Relaxed structures: Pm-3m TiRe(110) on Fm-3m Rh(110)

3 cells of TiRe(110) on 4 of Rh(110), with [1-11] along [1-10]; the film is strained by +0.0% and +0.0% in the plane and +0.2% along its normal. The learned potential PET-MAD placed the film on the substrate, for up to three pairs of terminations. DFT then relaxed up to 6 Å on each side of the interface, with the rest of the substrate held and the rest of the film rigid, and the same atoms of each slab alone.

The strained slab of Pm-3m TiRe(110) alone (18 Re and 18 Ti atoms), relaxed in r2SCAN+rVV10:
36
Lattice="5.3662 0 0 0 7.589 0 0 0 24" pbc="T T F"
Ti 1.804 0.455 6.587
Re 4.488 0.456 6.563
Re 0.916 2.991 6.564
Ti 3.599 2.98 6.587
Ti 0.012 5.517 6.587
Re 2.692 5.508 6.563
Ti 0.016 1.718 8.73
Re 2.698 1.719 8.709
Ti 1.805 4.25 8.729
Re 4.488 4.249 8.708
Re 0.91 6.779 8.708
Ti 3.592 6.779 8.73
Ti 1.804 0.455 10.914
Re 4.487 0.455 10.909
Re 0.91 2.984 10.909
Ti 3.593 2.984 10.913
Ti 0.015 5.514 10.913
Re 2.698 5.514 10.909
Ti 0.014 1.72 13.101
Re 2.699 1.72 13.089
Ti 1.803 4.25 13.101
Re 4.488 4.249 13.089
Re 0.91 6.779 13.089
Ti 3.591 6.78 13.101
Ti 1.802 0.459 15.25
Re 4.485 0.457 15.31
Re 0.908 2.986 15.31
Ti 3.591 2.989 15.25
Ti 0.013 5.518 15.25
Re 2.697 5.516 15.31
Ti 0.012 1.724 17.445
Re 2.695 1.722 17.368
Ti 1.801 4.253 17.445
Re 4.483 4.252 17.368
Re 0.906 6.781 17.368
Ti 3.59 6.783 17.445
